Relaxed structures from a DFT study of an ordered monolayer of the thiol C18H38S (R-SH → RS* + ½ H2, R = octadecyl) on bare TiN(100)

They can include metastable forms, forms that only their symmetry keeps from distorting, and reference structures, such as a clean host or a free molecule. Many lattices were held, and may come from another functional. Learned potentials proposed many of the starting structures, and made any amorphous part.

A slab (36 C, 74 H, 20 N, 2 S and 20 Ti atoms), relaxed in rev-vdW-DF2 with the first 20 atoms held:
152
Lattice="5.7992 3.3138 0 -3.3138 5.7992 0 0 0 48" pbc="T T F"
N 0 0 1
Ti -0.414 2.071 1
N 1.657 2.485 1
Ti 3.728 2.9 1
N -0.828 4.142 1
Ti 1.243 4.556 1
N 3.314 4.971 1
Ti -1.243 6.213 1
N 0.828 6.628 1
Ti 2.9 7.042 1
Ti 0 0 3.112
N -0.414 2.071 3.112
Ti 1.657 2.485 3.112
N 3.728 2.9 3.112
Ti -0.828 4.142 3.112
N 1.243 4.557 3.112
Ti 3.314 4.971 3.112
N -1.243 6.213 3.112
Ti 0.828 6.628 3.112
N 2.9 7.042 3.112
Ti -0.442 2.087 5.22
N 1.658 2.483 5.237
Ti 3.752 2.884 5.228
Ti 1.259 4.581 5.219
Ti -1.261 6.187 5.23
N 5.79 3.319 5.277
N -0.827 4.149 5.27
N 3.318 4.968 5.268
N 0.821 6.622 5.276
Ti 2.897 7.045 5.267
Ti 1.661 2.483 7.214
N -0.383 2.133 7.265
N 3.69 2.836 7.294
N 1.308 4.53 7.258
N -1.309 6.246 7.305
Ti 5.745 3.315 7.388
Ti -0.837 4.183 7.393
Ti 3.36 4.987 7.388
Ti 0.82 6.576 7.378
N 2.897 7.044 7.468
S 0.192 5.086 9.536
S 4.609 4.376 9.553
H 2.785 2.815 9.851
H -1.697 6.454 10.218
C 3.55 3.248 10.525
H 3.213 7.515 10.639
C -1.041 5.721 10.719
H 4.166 2.41 10.891
H 2.345 4.871 11.274
C -1.88 4.626 11.379
H -0.467 6.265 11.489
H 1.117 2.722 11.69
H -1.228 3.789 11.691
C 2.868 3.985 11.677
H 0.064 0.247 12.267
C 1.871 3.091 12.413
H 3.637 4.361 12.379
C -2.632 5.187 12.59
H 1.541 7.064 12.64
H 2.394 2.195 12.798
H 0.589 4.652 13.2
H -1.893 5.607 13.302
C 2.293 7.491 13.333
H -0.538 2.436 13.614
C 1.157 3.779 13.576
H 2.912 6.635 13.663
H 4.31 3.19 14.203
C 0.217 2.831 14.322
H 1.907 4.187 14.283
C 1.586 8.114 14.538
H -0.087 6.741 14.602
H 0.791 1.949 14.668
H -1.084 4.338 15.174
H 2.348 8.52 15.234
C 0.67 7.154 15.298
C -0.491 3.469 15.516
H 3.641 5.402 15.573
H 1.256 6.285 15.653
H 2.693 2.884 16.125
H 0.266 3.878 16.215
C -1.4 2.497 16.27
C 3.274 2.012 16.483
H -1.728 6.457 16.546
H -0.804 1.627 16.609
H 3.104 7.316 17.132
H 4.031 2.422 17.181
C -0.967 6.861 17.243
H 2.019 5.072 17.528
C 3.694 6.443 17.47
H -0.387 5.986 17.594
H 1.06 2.589 18.084
H -1.345 3.535 18.168
C 2.781 5.476 18.224
C 1.643 1.715 18.434
H -0.044 0.359 18.494
H 3.37 4.603 18.565
H 2.404 2.119 19.132
H 1.5 6.996 19.081
C 0.72 0.758 19.191
C 2.08 6.117 19.423
H 0.386 4.771 19.477
H -2.011 5.68 19.532
H -0.555 2.282 20.052
H 2.843 6.515 20.122
C 1.154 5.161 20.175
C 0.023 1.4 20.391
H 4.119 3.377 20.444
H 1.731 4.278 20.512
H -0.106 6.694 21.041
H 0.788 1.793 21.091
C 4.893 3.758 21.141
H -1.248 4.481 21.428
C 0.463 5.806 21.377
H 2.152 8.667 21.466
H 3.65 5.292 22.027
C -0.473 4.857 22.126
H 1.232 6.19 22.077
H 2.489 3.087 22.41
C 4.214 4.397 22.352
H 0.094 3.964 22.452
H -1.713 6.395 23.015
H -0.808 1.455 23.051
C 3.274 3.452 23.103
C -1.15 5.498 23.337
H 3.834 2.552 23.422
H 2.917 7.516 23.381
H 2.06 5.004 23.995
H -0.373 5.865 24.038
C -2.091 4.547 24.078
C 2.614 4.102 24.319
H 0.881 2.806 24.397
H -1.534 3.635 24.369
H 0.029 0.284 25.03
H 3.404 4.466 25.007
C 1.668 3.175 25.084
C -2.744 5.161 25.316
H 1.307 7.205 25.308
H 2.22 2.276 25.42
H 0.453 4.739 25.952
H -1.956 5.48 26.028
C 2.092 7.519 26.023
C 1.008 3.845 26.292
H 2.635 6.596 26.297
H -0.739 2.54 26.395
H 4.193 3.235 27.024
H 1.794 4.217 26.976
C 0.065 2.913 27.053
C 1.442 8.118 27.269
H 0.605 2.033 27.441
H 0.741 7.409 27.739
H -0.411 3.421 27.907
H 2.203 8.387 28.021

A slab (36 C, 74 H, 20 N, 2 S and 20 Ti atoms), relaxed in rev-vdW-DF2 with the first 20 atoms held:
152
Lattice="0 10.77 0 -4.1423 -0.8285 0 0 0 48" pbc="T T F"
Ti -2.071 -0.414 1
N 0 0 1
N -2.485 1.657 1
Ti -0.414 2.071 1
Ti -2.9 3.728 1
N -0.828 4.142 1
N -3.314 5.799 1
Ti -1.243 6.213 1
Ti -3.728 7.87 1
N -1.657 8.285 1
N -2.071 -0.414 3.112
Ti 0 0 3.112
Ti -2.485 1.657 3.112
N -0.414 2.071 3.112
N -2.9 3.728 3.112
Ti -0.828 4.142 3.112
Ti -3.314 5.799 3.112
N -1.243 6.214 3.112
N -3.728 7.87 3.112
Ti -1.657 8.285 3.112
N -2.494 1.654 5.249
Ti -0.427 2.087 5.247
Ti -2.898 3.725 5.222
N -3.308 5.799 5.25
Ti -1.236 6.201 5.243
Ti -3.719 7.876 5.216
Ti -2.087 10.345 5.224
N -0.014 0.001 5.273
N -0.827 4.143 5.255
N -1.649 8.282 5.258
N -2.137 -0.387 7.288
Ti -2.504 1.66 7.256
N -2.889 3.724 7.305
Ti -3.3 5.796 7.257
N -3.662 7.847 7.261
N -0.433 2.058 7.379
N -1.238 6.23 7.374
Ti -1.65 8.311 7.368
Ti -0.031 10.734 7.355
Ti -0.826 4.15 7.478
S -1.034 9.4 9.565
H -2.715 2.286 9.746
H -3.101 7.347 9.719
S -0.674 4.319 9.848
H -4.096 1.186 10.13
H -0.357 7.192 10.24
C -3.647 2.172 10.35
C -4.031 7.361 10.321
H -1.49 1.073 11.758
C -3.287 2.294 11.828
H -1.912 6.383 11.755
C -3.68 7.643 11.779
H -3.13 8.6 11.848
H -2.758 3.252 11.985
H -2.956 0.176 12.149
H -3.393 5.547 12.204
C -2.431 1.133 12.338
C -2.84 6.496 12.348
H -0.081 3.176 12.417
H -0.465 8.587 12.369
H -0.343 0.013 13.819
C -2.114 1.259 13.829
H -0.754 5.357 13.77
C -2.488 6.653 13.825
H -1.571 2.208 14.009
H -1.916 7.59 13.977
H -2.259 4.54 14.208
H -1.836 9.917 14.199
C -1.292 0.095 14.382
H -3.062 1.34 14.397
C -1.681 5.472 14.365
H -3.417 6.764 14.417
H -3.758 3.443 15.788
C -1.325 5.6 15.845
C -0.988 0.224 15.875
H -3.375 8.899 15.87
H -0.738 6.526 16.004
H -0.436 1.167 16.056
H -1.133 3.483 16.237
H -0.735 8.88 16.253
H -1.939 0.316 16.437
C -0.539 4.406 16.385
H -2.253 5.725 16.436
C -0.181 9.822 16.434
H -2.624 2.362 17.816
C -0.175 4.539 17.863
H -2.27 7.836 17.916
C -4.014 9.118 17.925
H -3.718 4.631 18.011
H -3.45 10.055 18.105
H -0.01 2.424 18.274
H -3.78 7.001 18.3
C -3.546 2.512 18.413
H -1.1 4.683 18.456
C -3.217 7.938 18.481
H -0.819 10.049 18.49
H -1.5 1.288 19.854
C -3.178 2.656 19.889
H -2.566 3.569 20.027
H -1.183 6.751 19.967
C -2.906 8.062 19.972
H -2.33 8.992 20.148
H -3.035 0.542 20.317
C -2.42 1.453 20.449
H -2.705 5.944 20.366
H -4.1 2.815 20.482
C -2.126 6.874 20.534
H -3.853 8.179 20.536
H -0.39 0.214 21.904
C -2.05 1.604 21.923
H -0.11 5.665 22.021
C -1.807 7.009 22.023
H -1.427 2.511 22.054
H -1.214 7.931 22.187
H -1.644 4.893 22.443
H -1.935 10.262 22.374
C -1.308 0.397 22.496
H -2.971 1.781 22.514
C -1.045 5.813 22.595
H -2.749 7.148 22.589
C -0.939 0.562 23.97
H -3.445 9.086 23.97
H -0.303 1.461 24.088
H -3.185 3.751 24.069
C -0.71 5.957 24.08
H -0.096 6.867 24.23
H -0.59 3.841 24.5
H -0.858 9.226 24.456
H -1.858 0.76 24.554
C -0.216 10.122 24.562
C -4.113 3.919 24.65
H -1.644 6.12 24.653
H -2.365 8.037 26.031
C -3.978 9.474 26.031
H -3.324 -0.407 26.133
H -2.122 2.642 26.089
C -3.761 4.047 26.133
H -3.125 4.941 26.286
H -3.677 1.923 26.52
H -3.922 7.372 26.54
C -3.268 8.26 26.631
H -0.746 10.527 26.622
C -3.041 2.813 26.681
H -0.543 5.055 26.718
C -2.874 8.459 28.095
C -2.682 2.922 28.162
H -2.22 9.34 28.211
H -2.039 3.798 28.351
H -2.141 2.028 28.514
H -2.334 7.586 28.494
H -3.764 8.622 28.725
H -3.586 3.033 28.783

A slab (36 C, 74 H, 20 N, 2 S and 20 Ti atoms), relaxed in rev-vdW-DF2 with the first 20 atoms held:
152
Lattice="0 10.77 0 -4.1423 -0.8285 0 0 0 48" pbc="T T F"
Ti -2.071 -0.414 1
N 0 0 1
N -2.485 1.657 1
Ti -0.414 2.071 1
Ti -2.9 3.728 1
N -0.828 4.142 1
N -3.314 5.799 1
Ti -1.243 6.213 1
Ti -3.728 7.87 1
N -1.657 8.285 1
N -2.071 -0.414 3.112
Ti 0 0 3.112
Ti -2.485 1.657 3.112
N -0.414 2.071 3.112
N -2.9 3.728 3.112
Ti -0.828 4.142 3.112
Ti -3.314 5.799 3.112
N -1.243 6.214 3.112
N -3.728 7.87 3.112
Ti -1.657 8.285 3.112
N -2.495 1.652 5.247
Ti -0.429 2.081 5.246
Ti -2.904 3.723 5.217
Ti -1.226 6.204 5.247
Ti -3.711 7.878 5.225
Ti -2.084 10.344 5.223
N -0.012 -0.001 5.268
N -0.833 4.14 5.252
N -3.302 5.8 5.254
N -1.64 8.284 5.267
N -2.136 -0.388 7.281
Ti -2.509 1.658 7.257
N -2.923 3.711 7.293
Ti -3.284 5.792 7.264
N -3.647 7.845 7.277
N -0.432 2.058 7.378
N -1.216 6.232 7.379
Ti -1.628 8.312 7.37
Ti -0.024 10.745 7.37
Ti -0.839 4.145 7.459
S -0.96 9.615 9.546
H -2.719 2.355 9.642
S -1.205 4.236 9.823
H -2.987 7.694 9.752
H -1.043 1.825 10.065
C -1.824 2.575 10.275
H -0.719 6.846 10.501
C -3.796 7.908 10.472
C -0.07 7.444 11.168
H -3.379 8.637 11.189
H -3.295 6.007 11.297
H -3.496 0.747 11.599
C -2.253 2.526 11.74
H -3.094 3.228 11.885
H -1.818 0.42 12.034
C -2.653 1.125 12.211
H -1.417 2.894 12.364
H -1.726 8.085 12.433
C -0.738 7.599 12.536
H -1.458 5.561 12.572
C -0.886 6.243 13.23
H -0.127 8.276 13.167
H -4.024 4.957 13.327
H -0.083 0.125 13.626
C -3.038 1.109 13.691
H -3.892 1.796 13.859
H -2.531 9.809 14.067
C -3.392 -0.28 14.221
H -2.2 1.521 14.287
H -2.56 6.716 14.525
H -2.185 4.222 14.586
C -1.543 6.288 14.609
H -0.603 4.478 15.329
C -1.623 4.903 15.255
H -0.976 6.972 15.271
C -3.774 -0.273 15.702
H -0.738 9.465 15.665
H -0.511 1.214 15.851
H -3.187 8.462 16.143
H -2.952 0.186 16.288
C -4.078 9.109 16.266
H -2.906 2.826 16.593
C -2.271 4.895 16.64
H -3.292 5.317 16.571
H -1.317 3.077 17.325
C -2.339 3.501 17.264
H -1.707 5.572 17.313
H -1.345 8.032 17.696
C -0.349 9.953 17.739
H -1.265 -0.205 17.857
H -3.804 7.135 18.234
C -0.592 8.559 18.317
H -3.708 9.635 18.333
H -3.621 1.417 18.608
H -3.995 3.91 18.597
C -2.975 3.483 18.655
H -2.024 1.658 19.327
C -3.044 2.087 19.276
H -2.404 4.154 19.327
H -1.943 6.594 19.72
C -1.059 8.568 19.774
H -2.012 9.128 19.851
H -0.279 6.624 20.316
C -1.243 7.167 20.36
H -0.327 9.127 20.39
H -0.184 0.839 20.638
H -0.546 3.333 20.621
C -3.669 2.072 20.671
H -2.721 0.245 21.341
C -3.739 0.679 21.298
H -3.089 2.743 21.337
H -2.558 5.154 21.74
C -1.76 7.165 21.799
H -2.741 7.679 21.838
H -0.911 5.259 22.374
C -1.898 5.762 22.392
H -1.078 7.763 22.435
C -0.209 1.502 22.699
H -1.227 1.937 22.656
H -0.879 10.215 22.685
C -0.28 0.113 23.334
H -3.763 1.344 23.356
H -3.406 9.613 23.368
H -3.19 3.716 23.756
C -2.449 5.748 23.818
H -3.446 6.23 23.832
H -1.555 3.868 24.409
C -2.555 4.343 24.413
H -1.801 6.371 24.466
C -0.877 0.122 24.742
H -1.89 0.568 24.705
H -1.585 8.848 24.757
H -0.275 0.791 25.388
H -4.092 8.22 25.397
C -0.957 9.509 25.386
H -3.842 2.284 25.765
C -3.122 4.318 25.833
H -4.127 4.783 25.835
H -2.209 2.447 26.418
C -3.213 2.911 26.425
H -2.494 4.952 26.491
H -2.257 7.478 26.83
C -1.52 9.531 26.809
H -2.521 10.001 26.795
C -1.611 8.138 27.433
H -0.885 10.183 27.44
H -0.617 7.664 27.49
C -3.779 2.89 27.844
H -0.644 4.167 27.875
H -3.857 1.863 28.235
H -3.139 3.464 28.534
H -2.027 8.173 28.452

A slab (18 C, 37 H, 12 N, 1 S and 12 Ti atoms), relaxed in rev-vdW-DF2 with the first 12 atoms held:
80
Lattice="-3.3138 5.7992 0 -4.1423 -0.8285 0 0 0 48" pbc="T T F"
Ti -2.071 -0.414 1
N 0 0 1
Ti -4.557 1.243 1
N -2.485 1.657 1
N -4.971 3.314 1
Ti -2.9 3.728 1
N -2.071 -0.414 3.112
Ti 0 0 3.112
N -4.557 1.243 3.112
Ti -2.485 1.657 3.112
Ti -4.971 3.314 3.112
N -2.9 3.728 3.112
Ti -2.083 -0.405 5.22
Ti -4.541 1.229 5.227
N -2.476 1.662 5.273
N -4.97 3.312 5.253
Ti -2.9 3.731 5.259
N -3.321 5.794 5.262
N -4.513 1.288 7.289
Ti -4.972 3.317 7.257
N -5.43 5.34 7.277
Ti -0.018 0.016 7.37
Ti -2.448 1.642 7.372
N -2.896 3.727 7.429
S -1.054 0.881 9.556
H -5.665 4.654 9.728
H -3.299 4.002 10.332
C -5.065 5.248 10.445
C -3.997 4.38 11.105
H -2.467 -0.164 11.19
H -5.159 2.553 11.168
H -2.81 1.983 11.848
H -3.391 5 11.79
C -4.596 3.198 11.869
H -4.678 0.518 12.643
C -3.545 2.353 12.589
H -5.332 3.573 12.606
H -2.974 2.994 13.288
H -2.333 -0.016 13.436
C -4.142 1.174 13.355
C -3.11 0.355 14.131
H -4.912 1.547 14.058
H -3.424 5.146 14.184
H -2.578 1.016 14.842
H -5.228 3.768 14.949
C -7.024 4.973 14.893
H -0.336 0.374 15.598
H -3.006 3.148 15.718
C -5.991 4.145 15.657
C -2.451 3.796 16.423
H -5.445 4.8 16.363
H -4.808 1.747 16.457
H -3.207 4.173 17.138
H -2.582 1.139 17.249
C -5.559 2.13 17.174
C -2.021 1.788 17.948
H -4.999 2.78 17.873
H -4.379 -0.264 17.989
C -0.99 0.949 18.702
H -2.773 2.173 18.664
H -5.459 4.921 18.767
H -4.574 0.77 19.403
C -1.601 -0.222 19.473
H -3.117 4.376 19.552
H -2.368 0.162 20.172
C -3.892 4.747 20.249
H -5.029 2.909 20.274
C -4.508 3.566 20.997
H -3.361 5.399 20.968
H -2.707 2.372 21.109
H -5.293 3.936 21.683
H -4.654 0.918 21.783
C -3.497 2.739 21.791
C -4.128 1.553 22.52
H -2.985 3.392 22.524
H -2.345 0.295 22.648
H -4.911 1.926 23.205
C -3.134 0.697 23.305
H -3.637 -0.157 23.787
H -2.636 1.284 24.095

A slab (18 C, 37 H, 12 N, 1 S and 12 Ti atoms), relaxed in rev-vdW-DF2 with the first 12 atoms held:
80
Lattice="-3.3138 5.7992 0 -4.1423 -0.8285 0 0 0 48" pbc="T T F"
Ti -2.071 -0.414 1
N 0 0 1
Ti -4.557 1.243 1
N -2.485 1.657 1
N -4.971 3.314 1
Ti -2.9 3.728 1
N -2.071 -0.414 3.112
Ti 0 0 3.112
N -4.557 1.243 3.112
Ti -2.485 1.657 3.112
Ti -4.971 3.314 3.112
N -2.9 3.728 3.112
Ti -2.062 -0.397 5.222
Ti -4.566 1.229 5.228
N -2.496 1.66 5.267
N -4.973 3.314 5.254
Ti -2.902 3.725 5.26
N -7.447 4.97 5.27
N -4.621 1.268 7.298
Ti -4.971 3.307 7.264
N -5.327 5.36 7.268
Ti -4.118 -0.805 7.364
Ti -2.507 1.642 7.373
N -2.899 3.728 7.428
S -3.042 0.319 9.531
H -4.589 3.17 10.038
H -1.035 1.682 10.528
C -4.137 1.151 10.739
H -2.952 2.983 10.683
C -4.002 2.672 10.841
H -4.965 5.199 11.646
H -3.868 0.701 11.711
C -4.486 3.167 12.208
H -3.317 4.986 12.242
H -5.537 2.855 12.363
C -4.367 4.675 12.415
H -3.903 2.644 12.993
H -2.02 1.341 13.286
C -4.81 5.107 13.813
H -4.509 0.324 13.875
C -1.408 0.815 14.046
H -5.851 4.77 13.989
H -4.198 4.585 14.575
H -2.39 3.273 14.914
C -1.848 1.247 15.444
H -4.864 2.266 15.461
H -2.886 0.908 15.629
C -1.757 2.756 15.662
H -1.226 0.729 16.2
H -6.867 4.389 16.541
C -2.168 3.194 17.067
H -5.19 4.217 17.064
H -3.202 2.852 17.274
C -6.221 3.875 17.281
H -5.672 1.852 17.813
H -3.872 0.535 18.176
H -2.19 0.369 18.682
C -6.616 4.312 18.69
C -3.217 0.022 18.907
H -3.503 4.793 18.91
H -5.966 3.8 19.428
H -4.18 2.476 19.836
C -3.6 0.449 20.323
H -2.49 2.307 20.317
H -4.627 0.099 20.548
C -3.514 1.956 20.553
H -2.943 -0.068 21.05
H -4.475 4.4 21.529
C -3.877 2.369 21.978
H -2.775 4.233 21.971
H -4.9 2.016 22.214
C -3.792 3.873 22.224
H -3.209 1.847 22.691
H -1.423 0.515 23.226
H -3.866 -0.47 23.708
C -4.127 4.267 23.663
C -0.738 -0.025 23.901
H -5.139 3.897 23.912
H -3.435 3.745 24.351
H -1.008 0.241 24.935

A slab (18 C, 37 H, 12 N, 1 S and 12 Ti atoms), relaxed in rev-vdW-DF2 with the first 12 atoms held:
80
Lattice="-3.3138 5.7992 0 -4.1423 -0.8285 0 0 0 48" pbc="T T F"
Ti -2.071 -0.414 1
N 0 0 1
Ti -4.557 1.243 1
N -2.485 1.657 1
N -4.971 3.314 1
Ti -2.9 3.728 1
N -2.071 -0.414 3.112
Ti 0 0 3.112
N -4.557 1.243 3.112
Ti -2.485 1.657 3.112
Ti -4.971 3.314 3.112
N -2.9 3.728 3.112
Ti -2.072 -0.412 5.225
Ti -4.552 1.206 5.246
Ti -2.912 3.761 5.243
N -4.142 -0.828 5.259
N -2.49 1.665 5.251
N -4.974 3.305 5.255
N -2.06 -0.405 7.303
Ti -2.49 1.653 7.262
Ti -4.984 3.322 7.264
N -4.57 1.248 7.367
N -2.91 3.712 7.377
Ti -3.311 5.788 7.473
H -2.327 0.981 9.617
S -7.149 4.906 9.847
H -4.044 1.518 9.854
C -3.269 0.811 10.199
H -1.73 2.827 11.362
H -3.453 3.166 11.512
C -2.965 1.064 11.672
C -2.64 2.537 11.925
H -2.13 0.415 11.994
H -3.848 0.772 12.27
H -3.002 4.943 13.117
H -5.404 3.841 13.201
C -2.464 2.874 13.405
C -6.368 3.535 13.653
H -1.634 2.28 13.836
H -3.375 2.56 13.951
H -3.665 0.163 14.784
H -1.925 -0.056 14.998
C -6.394 3.913 15.133
C -2.911 -0.389 15.38
H -3.216 4.411 15.569
H -5.61 3.353 15.68
H -3.627 2.048 16.441
C -3.056 0.004 16.849
H -1.907 1.842 16.785
C -2.917 1.506 17.095
H -4.045 -0.334 17.216
H -5.623 5.257 17.458
H -3.722 3.95 18.098
C -3.17 1.908 18.547
H -6.167 2.92 18.536
H -4.182 1.57 18.845
C -3.048 3.411 18.793
H -2.467 1.367 19.211
H -0.623 0.055 19.765
C -3.378 3.819 20.229
H -6.387 4.835 20.225
H -4.403 3.48 20.477
C -3.27 5.323 20.471
H -2.708 3.282 20.928
H -5.03 1.132 21.395
C -0.301 -0.055 21.9
H -3.335 0.973 21.855
C -4.354 0.625 22.112
H -4.636 5.396 22.151
H -7.081 4.403 22.613
H -5.297 3.062 22.944
C -4.701 1.075 23.531
H -3.616 2.941 23.453
C -4.637 2.594 23.698
H -1.573 1.545 23.794
H -4.011 0.593 24.252
C -5.028 3.079 25.092
H -4.963 4.177 25.17
H -6.062 2.786 25.339
H -4.368 2.648 25.862

A slab (36 C, 74 H, 28 N, 2 S and 28 Ti atoms), relaxed in rev-vdW-DF2 with the first 28 atoms held:
168
Lattice="-5.7992 7.4561 0 -5.7992 -3.3138 0 0 0 48" pbc="T T F"
Ti -6.214 -1.243 1
N -4.142 -0.829 1
Ti -2.071 -0.414 1
N 0 0 1
N -6.628 0.828 1
Ti -4.557 1.243 1
N -2.485 1.657 1
N -9.113 2.485 1
Ti -7.042 2.9 1
N -4.971 3.314 1
Ti -2.9 3.728 1
Ti -9.527 4.556 1
N -7.456 4.971 1
Ti -5.385 5.385 1
N -6.214 -1.243 3.112
Ti -4.142 -0.829 3.112
N -2.071 -0.414 3.112
Ti 0 0 3.112
Ti -6.628 0.828 3.112
N -4.557 1.243 3.112
Ti -2.485 1.657 3.112
Ti -9.113 2.485 3.112
N -7.042 2.9 3.112
Ti -4.971 3.314 3.112
N -2.9 3.728 3.112
N -9.527 4.557 3.112
Ti -7.456 4.971 3.112
N -5.385 5.385 3.112
Ti -6.224 -1.251 5.206
N -4.141 -0.824 5.247
Ti -2.055 -0.409 5.217
N -6.626 0.828 5.248
Ti -7.02 2.9 5.215
Ti -2.917 3.712 5.238
Ti -9.544 4.547 5.233
N -7.461 4.966 5.249
Ti -5.386 5.375 5.234
Ti -4.541 1.27 5.251
N -2.482 1.654 5.273
N -9.11 2.481 5.255
N -4.97 3.316 5.265
N -5.799 7.454 5.261
Ti -4.137 -0.832 7.243
Ti -6.62 0.848 7.246
N -6.188 -1.195 7.251
N -2.099 -0.463 7.278
Ti -9.128 2.485 7.259
N -7.065 2.883 7.322
Ti -7.451 4.954 7.256
N -5.391 5.414 7.347
Ti -5.81 -3.297 7.379
N -8.672 0.409 7.361
N -4.545 1.239 7.434
Ti -2.458 1.632 7.363
N -9.531 4.551 7.394
Ti -4.959 3.313 7.457
S -0.886 0.97 9.549
H -8.18 5.613 9.731
S -5.223 3.887 9.788
H -6.701 1.05 9.921
H -4.38 1.716 10.472
H -3.39 -0.653 10.588
C -2.449 -1.238 10.659
C -1.238 -0.323 10.798
C -5.202 2.371 10.812
H -6.131 6.508 10.848
C -6.517 1.595 10.876
H -7.365 2.295 10.993
H -9.536 3.702 11.037
H -2.237 2.555 11.358
H -1.314 0.215 11.758
H -4.942 2.709 11.829
H -7.346 4.675 11.849
H -5.675 -0.136 11.868
C -9.478 4.333 11.948
C -8.278 5.271 11.863
H -4.614 -2.53 11.967
C -6.493 0.593 12.034
C -7.797 -0.167 12.261
H -8.631 0.551 12.386
H -4.935 5.207 12.487
H -3.345 0.767 12.774
H -8.236 5.877 12.789
H -6.231 1.142 12.96
H -8.476 2.829 13.139
C -9.398 3.442 13.191
H -6.815 -1.731 13.389
C -4.804 5.84 13.387
C -1.913 2.228 13.482
H -5.723 6.455 13.46
C -3.145 1.351 13.693
H -4.035 1.994 13.835
H -6.073 3.436 13.926
H -4.422 -1.081 14.143
H -9.277 4.083 14.087
H -7.536 -0.476 14.391
H -3.788 4.325 14.556
C -4.697 4.954 14.627
H -2.122 -0.239 14.749
C -5.918 4.059 14.831
C -3.021 0.396 14.879
H -6.827 4.69 14.912
C -4.25 -0.492 15.066
H -5.148 0.145 15.184
H -7.2 1.653 15.342
H -5.536 -2.925 15.533
H -4.552 5.587 15.524
H -2.842 0.978 15.806
H -4.911 2.522 15.975
C -5.817 3.155 16.057
H -9.042 5.379 16.145
C -4.141 -1.438 16.26
C -7.041 2.263 16.254
H -7.946 2.895 16.349
C -5.372 -2.322 16.448
H -6.271 -1.683 16.549
H -2.531 3.162 16.764
H -6.666 6.028 16.946
H -5.664 3.775 16.962
H -3.97 -0.848 17.182
H -6.031 0.705 17.366
C -6.931 1.343 17.468
H -10.169 3.567 17.556
C -8.158 0.456 17.674
C -11.069 4.206 17.657
H -9.059 1.093 17.781
C -6.5 6.636 17.856
H -1.6 -0.181 17.958
H -3.646 1.351 18.204
H -6.763 1.952 18.377
H -7.777 4.208 18.377
H -5.103 -2.644 18.57
H -7.141 -1.106 18.774
C -2.239 2.848 18.887
H -5.486 5.083 18.971
C -3.466 1.966 19.109
C -6.389 5.717 19.071
H -4.365 2.605 19.216
C -7.612 4.827 19.281
H -8.515 5.46 19.379
H -4.747 -0.451 19.656
H -7.857 0.144 19.793
H -8.892 2.411 19.834
H -6.223 6.329 19.98
H -2.443 0.414 20.216
C -3.341 1.052 20.328
H -6.591 3.283 20.402
C -7.492 3.92 20.505
C -4.564 0.167 20.558
H -5.464 0.805 20.67
C -8.714 3.033 20.733
H -9.614 3.668 20.841
H -5.846 -2.266 21.106
H -3.161 1.669 21.23
H -4.241 3.947 21.314
H -7.318 4.542 21.405
H -3.529 -1.372 21.665
C -4.434 -0.744 21.778
H -7.697 1.479 21.84
C -5.656 -1.636 21.991
C -8.587 2.127 21.959
H -6.563 -1.032 22.16
C -4.028 4.58 22.192
H -4.917 5.209 22.364
H -4.263 -0.123 22.677
H -5.531 -2.305 22.858
H -8.391 2.75 22.851
H -3.91 3.917 23.063
